Relaxed structures: Pnma PdGe(011) on C2/m As2Te3(001)

2 cells of PdGe(011) on 3 of As2Te3(001), with [11-1] along [1-30]; the film is strained by +4.6% and +1.5% in the plane and −3.4% along its normal. The learned potential PET-MAD placed the film on the substrate, for up to three pairs of terminations. DFT then relaxed up to 6 Å on each side of the interface, with the rest of the substrate held and the rest of the film rigid, and the same atoms of each slab alone.

The interface (36 As, 32 Ge, 32 Pd and 54 Te atoms), relaxed in r2SCAN+rVV10:
154
Lattice="-6.0325 -7.3267 0 6.0325 -7.3267 0 0 0 53.76" pbc="T T F"
As -1.996 -7.676 6.567
As 2.025 -7.676 6.567
As 0.014 -0.349 6.567
Te 0.003 -12.551 7.414
Te -2.008 -5.224 7.414
Te 2.014 -5.224 7.414
Te -4.007 -8.746 8.005
Te 0.014 -8.746 8.005
Te 4.036 -8.746 8.005
As -4.025 -6.027 9.384
As -0.003 -6.027 9.384
As 4.018 -6.027 9.384
Te -2.01 -10.848 10.48
Te 2.012 -10.848 10.48
Te 0.001 -3.521 10.48
Te -0.002 -14.357 11.136
Te -2.012 -7.03 11.136
Te 2.009 -7.03 11.136
As 0 -11.829 12.232
As -2.011 -4.503 12.232
As 2.011 -4.503 12.232
Te -4.022 -9.211 13.692
Te 0 -9.211 13.692
Te 4.022 -9.211 13.692
Te -4.022 -5.407 14.164
Te 0 -5.407 14.164
Te 4.022 -5.407 14.164
As -2.011 -10.3 15.19
As 2.011 -10.3 15.19
As 0 -2.974 15.19
As 0 -14.109 16.444
As -2.011 -6.782 16.444
As 2.011 -6.782 16.444
Te 0 -11.675 17.47
Te -2.011 -4.349 17.47
Te 2.011 -4.349 17.47
Te -4.022 -7.872 17.942
Te 0 -7.872 17.942
Te 4.022 -7.872 17.942
As -4.022 -5.253 19.401
As 0 -5.253 19.401
As 4.022 -5.253 19.401
Te -2.011 -10.048 20.487
Te 2.011 -10.048 20.487
Te 0 -2.721 20.487
Te 0 -13.552 21.137
Te -2.011 -6.225 21.137
Te 2.011 -6.225 21.137
As 0 -11.02 22.222
As -2.011 -3.693 22.222
As 2.011 -3.693 22.222
Te -4.022 -8.401 23.682
Te 0 -8.401 23.682
Te 4.022 -8.401 23.682
Te -2.011 -11.924 24.153
Te 2.011 -11.924 24.153
Te 0 -4.597 24.153
As -2.011 -9.491 25.18
As 2.011 -9.491 25.18
As 0 -2.164 25.18
As 0 -13.299 26.434
As -2.011 -5.972 26.434
As 2.011 -5.972 26.434
Te 0 -10.866 27.46
Te -2.011 -3.539 27.46
Te 2.011 -3.539 27.46
Te -4.022 -7.062 27.932
Te 0 -7.062 27.932
Te 4.022 -7.062 27.932
As -2.011 -11.77 29.391
As 2.011 -11.77 29.391
As 0 -4.443 29.391
Te 2.004 -9.235 30.426
Te 0.034 -1.91 30.41
Te -1.945 -9.253 30.504
Te 2.017 -5.465 31.085
Te -0.034 -12.711 31.181
Te -1.998 -5.32 31.171
As -2.008 -2.769 31.953
As 2.113 -2.967 32.266
As -0.088 -10.263 32.392
Te -4.057 -7.615 33.464
Te -2.046 -11.205 34.135
Te 0.15 -3.802 34.184
Te 2.021 -11.412 34.313
Te -0.28 -7.627 34.324
As -0.41 -1.179 34.335
Te 2.683 -6.917 34.803
As -2.632 -8.9 35.384
As 3.22 -9.444 35.627
Ge 0.867 -11.517 36.74
Ge 0.099 -0.567 36.74
Ge 0.825 -4.081 36.789
Ge 0.09 -7.806 36.891
Pd 2.028 -6.276 37.396
Pd -0.96 -10.043 37.609
Pd -4.003 -9.316 37.611
Pd -4.055 -6.398 37.552
Pd -0.921 -13.017 37.749
Pd -1.096 -2.688 37.657
Pd 1.936 -9.329 37.806
Pd -0.898 -5.631 37.839
Ge -2.932 -4.253 38.433
Ge 3.188 -4.168 38.406
Ge -2.125 -7.781 38.459
Ge 3.893 -7.762 38.485
Ge 0.947 -5.785 39.645
Ge 0.861 -13.121 39.681
Ge 0.19 -9.452 39.734
Ge 0.232 -2.115 39.661
Pd -0.993 -11.599 40.385
Pd 2.1 -7.958 40.42
Pd -3.947 -7.928 40.383
Pd -0.959 -4.245 40.397
Pd 2.07 -10.98 40.681
Pd -0.937 -7.297 40.681
Pd 5.07 -7.307 40.717
Pd 2.073 -3.645 40.666
Ge 3.935 -9.463 41.49
Ge -2.104 -9.441 41.472
Ge -2.792 -5.776 41.476
Ge 3.218 -5.78 41.477
Ge 0.186 -11.124 42.6
Ge -5.095 -7.461 42.6
Ge 0.937 -7.461 42.6
Ge 0.186 -3.798 42.6
Pd -0.917 -13.275 43.398
Pd -3.99 -9.614 43.395
Pd 2.043 -9.614 43.395
Pd -0.917 -5.948 43.398
Pd -0.899 -8.962 43.649
Pd -0.899 -1.635 43.649
Pd -4.005 -5.299 43.653
Pd 2.027 -5.299 43.653
Ge -2.099 -11.124 44.353
Ge -2.807 -7.463 44.353
Ge 3.225 -7.463 44.353
Ge -2.099 -3.797 44.353
Ge 0.212 -12.677 45.673
Ge 0.922 -9.012 45.671
Ge 0.212 -5.351 45.673
Ge 0.922 -1.685 45.671
Pd 2.176 -11.172 46.189
Pd -1.043 -7.51 46.184
Pd 4.989 -7.51 46.184
Pd 2.176 -3.845 46.189
Pd -0.993 -10.453 46.437
Pd -3.903 -6.789 46.44
Pd 2.129 -6.789 46.44
Pd -0.993 -3.126 46.437
Ge -2.877 -8.992 47.234
Ge 3.155 -8.992 47.234
Ge -2.016 -5.327 47.232
Ge 4.016 -5.327 47.232

The strained slab of Pnma PdGe(011) alone (32 Ge and 32 Pd atoms), relaxed in r2SCAN+rVV10:
64
Lattice="-6.0325 -7.3267 0 6.0325 -7.3267 0 0 0 24" pbc="T T F"
Ge 0.968 -11.641 6.753
Ge 0.154 -7.978 6.753
Ge 0.968 -4.314 6.753
Ge 0.155 -0.651 6.753
Pd -0.892 -10.185 7.624
Pd -4.018 -6.522 7.624
Pd 2.014 -6.522 7.624
Pd -0.892 -2.858 7.624
Pd -0.865 -13.102 7.825
Pd -4.045 -9.438 7.826
Pd 1.987 -9.438 7.826
Pd -0.865 -5.775 7.824
Ge -2.084 -7.956 8.324
Ge 3.948 -7.955 8.323
Ge -2.826 -4.292 8.323
Ge 3.207 -4.293 8.323
Ge 0.888 -13.152 9.697
Ge 0.233 -9.489 9.697
Ge 0.888 -5.826 9.697
Ge 0.233 -2.162 9.697
Pd -0.981 -11.632 10.363
Pd -3.93 -7.968 10.365
Pd 2.102 -7.968 10.365
Pd -0.981 -4.305 10.363
Pd 2.092 -11.039 10.627
Pd -0.971 -7.375 10.628
Pd 5.061 -7.375 10.628
Pd 2.091 -3.712 10.627
Ge -2.108 -9.501 11.43
Ge 3.925 -9.5 11.429
Ge -2.804 -5.836 11.431
Ge 3.228 -5.836 11.431
Ge 0.183 -11.179 12.563
Ge -5.098 -7.515 12.563
Ge 0.935 -7.515 12.563
Ge 0.183 -3.852 12.563
Pd -0.92 -13.33 13.361
Pd -3.992 -9.668 13.358
Pd 2.041 -9.668 13.358
Pd -0.92 -6.003 13.361
Pd -0.901 -9.017 13.612
Pd -4.008 -5.354 13.616
Pd 2.025 -5.354 13.616
Pd -0.901 -1.69 13.612
Ge -2.102 -11.178 14.317
Ge -2.81 -7.518 14.316
Ge 3.223 -7.518 14.316
Ge -2.102 -3.852 14.317
Ge 0.21 -12.732 15.636
Ge 0.919 -9.066 15.634
Ge 0.21 -5.405 15.636
Ge 0.919 -1.74 15.634
Pd -1.046 -7.565 16.147
Pd 4.987 -7.565 16.147
Pd 2.173 -11.227 16.153
Pd 2.173 -3.9 16.153
Pd -0.995 -10.507 16.4
Pd -3.906 -6.843 16.404
Pd 2.127 -6.843 16.404
Pd -0.995 -3.18 16.4
Ge -2.88 -9.047 17.197
Ge 3.153 -9.047 17.197
Ge -2.019 -5.382 17.195
Ge 4.014 -5.382 17.195
